Relaxed point defects in WSi2 (C2/m)

Each is one defect in a periodic cell, named by the atoms that it adds and removes. Nearby atoms may have rearranged, and its site needn't be the most stable one. Unless it was free, the lattice is the bulk crystal's, which may come from another functional.

As in place of one W atom (AsSi70W34), relaxed in r2SCAN:
105
Lattice="11.3053 0 3.9267 -13.5161 0 -15.7195 -15.8525 11.2849 0.0063" pbc="T T T"
Si -27.076 11.258 -14.382
W -21.456 9.024 -13.754
W -14.672 2.273 -13.747
Si -9.01 0.013 -13.104
Si -13.5 4.54 -13.089
Si -20.311 6.763 -13.104
Si -15.767 6.785 -13.104
Si -12.389 2.272 -12.425
Si -7.857 2.275 -12.444
Si -19.183 9.011 -12.439
W -6.743 0.004 -11.789
W -15.81 4.533 -11.777
W -11.263 4.529 -11.774
W -18.063 6.773 -11.786
W -13.536 6.781 -11.768
W -18.063 11.276 -11.786
Si -10.152 2.271 -11.136
Si -5.628 2.282 -11.138
Si -21.483 9.022 -11.13
Si -16.944 9.011 -11.134
Si -8.992 0 -10.466
Si -4.47 0.001 -10.472
Si -13.561 4.538 -10.476
Si -9.023 4.537 -10.479
Si -15.815 6.763 -10.469
Si -11.291 6.766 -10.463
W -7.886 2.272 -9.824
W -19.201 9.021 -9.831
W -14.671 9.024 -9.819
Si -6.771 0.001 -9.179
Si -11.26 4.538 -9.17
Si -6.749 4.536 -9.172
Si -13.53 6.766 -9.183
Si -18.09 11.278 -9.169
Si -10.134 2.273 -8.515
Si -5.616 2.276 -8.511
Si -16.932 9.021 -8.505
Si -12.405 9.026 -8.508
W -4.491 0.007 -7.868
W 0.035 0.005 -7.857
W -9.011 4.533 -7.869
W -15.821 6.777 -7.863
W -11.286 6.781 -7.878
Si -7.9 2.276 -7.208
Si -3.382 2.273 -7.204
Si -14.702 9.025 -7.204
Si -11.321 4.54 -6.557
Si -2.219 0.006 -6.542
Si -6.767 4.536 -6.548
Si -13.582 6.781 -6.546
Si -9.054 6.785 -6.542
W -5.63 2.272 -5.896
W -1.105 2.278 -5.896
W -16.958 9.028 -5.89
W -12.433 9.008 -5.888
Si 0.009 0.006 -5.251
Si -8.957 4.569 -5.304
Si -6.742 6.763 -5.257
Si -4.493 4.537 -5.24
Si -11.307 6.663 -5.211
Si -3.364 2.271 -4.583
Si -14.695 9.02 -4.566
Si -10.158 9.004 -4.583
W -2.246 0.005 -3.936
W 2.28 0.007 -3.925
W -6.762 4.536 -3.932
W -2.253 4.529 -3.946
W -9.021 6.777 -3.913
Si -5.66 2.275 -3.275
Si -1.127 2.272 -3.294
Si -12.452 9.004 -3.27
Si -7.916 9.02 -3.287
Si 4.56 0.001 -2.613
Si -4.521 4.543 -2.611
Si -11.303 6.663 -2.642
Si -6.795 6.761 -2.6
Si -15.826 11.278 -2.611
W -3.388 2.264 -1.968
W 1.156 2.273 -1.972
W -10.178 9.008 -1.966
Si -2.215 4.593 -1.362
Si 2.26 0.001 -1.32
Si 6.781 0 -1.326
Si -6.784 4.543 -1.315
Si -9.029 6.781 -1.308
Si -4.51 6.761 -1.327
Si -1.18 2.155 -0.686
Si 3.417 2.282 -0.655
Si -12.433 9.022 -0.65
Si -7.909 9.025 -0.649
W 4.532 0.004 -0.004
As 0 4.152 0
W -4.543 4.536 0.005
W -6.789 6.777 0.01
W -2.285 6.777 -0.014
Si 1.18 2.155 0.686
Si -10.205 9.026 0.654
Si -5.679 9.021 0.652
Si 6.799 0.013 1.312
Si -4.563 6.763 1.331
Si -2.348 4.569 1.377
Si 2.215 4.593 1.362
W 3.388 2.264 1.968
W -3.41 9.021 1.978
Si -6.84 11.258 2.602

As in place of one Si atom (AsSi69W35), relaxed in r2SCAN:
105
Lattice="11.3053 0 3.9267 -13.5161 0 -15.7195 -15.8525 11.2849 0.0063" pbc="T T T"
Si -11.194 0 -14.434
W -14.656 2.275 -13.754
W -21.451 9.011 -13.75
Si -9.016 0 -13.105
Si -13.517 4.539 -13.109
Si -20.307 6.755 -13.105
Si -15.777 6.758 -13.106
Si -12.367 2.321 -12.43
Si -7.857 2.27 -12.442
Si -19.179 9.014 -12.438
W -6.746 0 -11.795
W -15.799 4.525 -11.79
W -11.266 4.534 -11.787
W -18.066 6.759 -11.784
W -13.534 6.763 -11.787
Si -10.148 2.267 -11.137
Si -5.627 2.276 -11.142
Si -21.479 9.009 -11.136
Si -16.942 9.007 -11.145
Si -8.994 0 -10.47
Si -4.516 0 -10.501
Si -13.556 4.533 -10.469
Si -9.026 4.531 -10.471
Si -15.819 6.752 -10.469
Si -11.292 6.759 -10.468
W -7.88 2.275 -9.824
W -19.203 9.01 -9.821
W -14.678 9.013 -9.822
Si -6.777 0 -9.176
As -2.239 0 -9.18
Si -11.265 4.531 -9.176
Si -6.737 4.529 -9.178
Si -13.529 6.755 -9.175
Si -10.139 2.27 -8.509
Si -5.612 2.271 -8.51
Si -16.914 8.964 -8.497
Si -12.404 9.015 -8.509
W -4.494 0 -7.86
W 0.045 0 -7.857
W -9.024 4.524 -7.859
W -15.813 6.751 -7.854
W -11.289 6.759 -7.857
Si -7.907 2.268 -7.21
Si -3.383 2.279 -7.204
Si -14.695 9.018 -7.204
Si -2.223 0 -6.484
Si -11.31 4.529 -6.539
Si -6.78 4.526 -6.542
Si -9.049 6.748 -6.541
Si -13.573 6.754 -6.538
W -5.635 2.272 -5.896
W -1.106 2.272 -5.9
W -16.958 9.012 -5.894
W -12.427 9.01 -5.891
Si 0.013 0 -5.253
Si -9.019 4.527 -5.246
Si -4.49 4.527 -5.249
Si -6.759 6.746 -5.249
Si -11.285 6.756 -5.245
Si -3.363 2.27 -4.577
Si -14.686 9.014 -4.576
Si -10.159 9.014 -4.577
W -2.246 0 -3.925
W 2.28 0 -3.932
W -6.776 4.522 -3.927
W -2.246 4.523 -3.931
W -9.041 6.759 -3.93
Si -5.658 2.268 -3.279
Si -1.13 2.27 -3.28
Si -12.454 9.017 -3.277
Si -7.93 9.006 -3.271
Si 0.029 0 -2.617
Si 4.554 0 -2.612
Si -4.534 4.526 -2.609
Si -11.328 6.759 -2.609
Si -6.798 6.752 -2.609
W -3.388 2.274 -1.963
W 1.14 2.272 -1.967
W -10.182 9.013 -1.962
Si 2.252 0 -1.329
Si 6.779 0 -1.322
Si -6.771 4.53 -1.315
Si -2.243 4.529 -1.318
Si -9.037 6.758 -1.316
Si -4.507 6.754 -1.316
Si -1.116 2.271 -0.651
Si 3.414 2.27 -0.654
Si -12.438 9.015 -0.647
Si -7.911 9.015 -0.644
W 0.001 0 0.001
W 4.535 0 -0.006
W -4.531 4.526 0.002
W -0.002 4.526 0.002
W -6.793 6.762 0.002
W -2.266 6.761 0.001
Si 1.121 2.278 0.641
Si -10.205 9.017 0.654
Si -5.677 9.015 0.653
Si 6.806 0 1.318
Si -2.291 4.537 1.318
Si 2.244 4.532 1.317
Si -4.552 6.756 1.321
W 3.386 2.272 1.964
W -3.407 9.013 1.966
Si 9.029 0 2.605
